Relaxed crystal structures

Bi5Al2O12 (C2/m), relaxed in r2SCAN:
{"group": "C2/m", "cell": {"a": 12.463, "b": 5.971, "c": 7.015, "beta": 106.53}, "sites": [["Bi", "2a", 0, 0, 0], ["Bi", "4i", 0.3134, 0, 0.6581], ["Bi", "4i", 0.3224, 0, 0.152], ["Al", "4h", 0, 0.2347, 0.5], ["O", "4i", 0.0016, 0, 0.6838], ["O", "4i", 0.4999, 0, 0.679], ["O", "8j", 0.1298, 0.2386, 0.0667], ["O", "8j", 0.158, 0.2667, 0.5791]]}

V6FeGa (Pm-3), relaxed in r2SCAN:
{"group": "Pm-3", "cell": {"a": 4.699}, "sites": [["V", "6f", 0.2421, 0, 0.5], ["Fe", "1a", 0, 0, 0], ["Ga", "1b", 0.5, 0.5, 0.5]]}
